Relaxed point defects in CaGaP (Pnma)

Each is one defect in a periodic cell, named by the atoms that it adds and removes. Nearby atoms may have rearranged, and its site needn't be the most stable one. Unless it was free, the lattice is the bulk crystal's, which may come from another functional.

One Ga vacancy (Ca16Ga15P16), relaxed in r2SCAN:
47
Lattice="-7.0196 0 8.4413 7.0196 -8.8025 0 14.0391 -17.605 16.8827" pbc="T T T"
P 2.423 -5.463 2.683
Ca 4.408 -7.702 2.817
Ga 7.098 -9.892 3.58
Ga -0.058 -3.306 4.867
Ca 2.584 -5.504 5.565
P 4.523 -7.702 5.666
P 8.148 -12.1 6.952
Ca 6.132 -9.865 7.039
P 1.111 -7.702 6.962
Ca -0.904 -5.537 7.082
Ga 3.407 -7.702 7.778
Ga -3.576 -3.299 7.795
Ga 10.622 -14.319 9.122
Ga 3.602 -9.888 9.122
Ca 7.922 -12.133 9.82
Ca 0.893 -7.702 9.843
P 5.931 -9.902 9.92
P -1.128 -5.495 9.939
P 9.439 -14.317 11.219
P 2.419 -9.89 11.219
Ca 11.477 -16.505 11.331
Ca 4.416 -12.098 11.287
Ga 14.181 -18.68 11.986
Ga 7.098 -14.314 12.021
Ga 6.962 -12.099 13.308
Ga -0.149 -7.702 13.328
P 11.758 -16.505 14.185
Ca 9.733 -14.45 14.182
P 4.633 -12.124 14.158
Ca 2.713 -9.757 14.182
P 8.103 -16.505 15.31
P 15.168 -20.909 15.393
Ca 13.135 -18.669 15.523
Ca 6.132 -14.341 15.48
Ga 3.443 -12.105 16.237
Ga 17.61 -23.208 17.445
Ga 10.591 -18.604 17.445
Ca 8.007 -16.505 18.131
Ca 14.941 -20.876 18.261
P 12.911 -18.711 18.38
P 5.931 -14.305 18.361
P 9.442 -18.744 19.566
Ca 11.436 -20.911 19.728
Ga 14.181 -23.132 20.427
Ga 6.93 -16.505 21.719
Ca 9.604 -18.703 22.448
P 11.653 -20.886 22.6
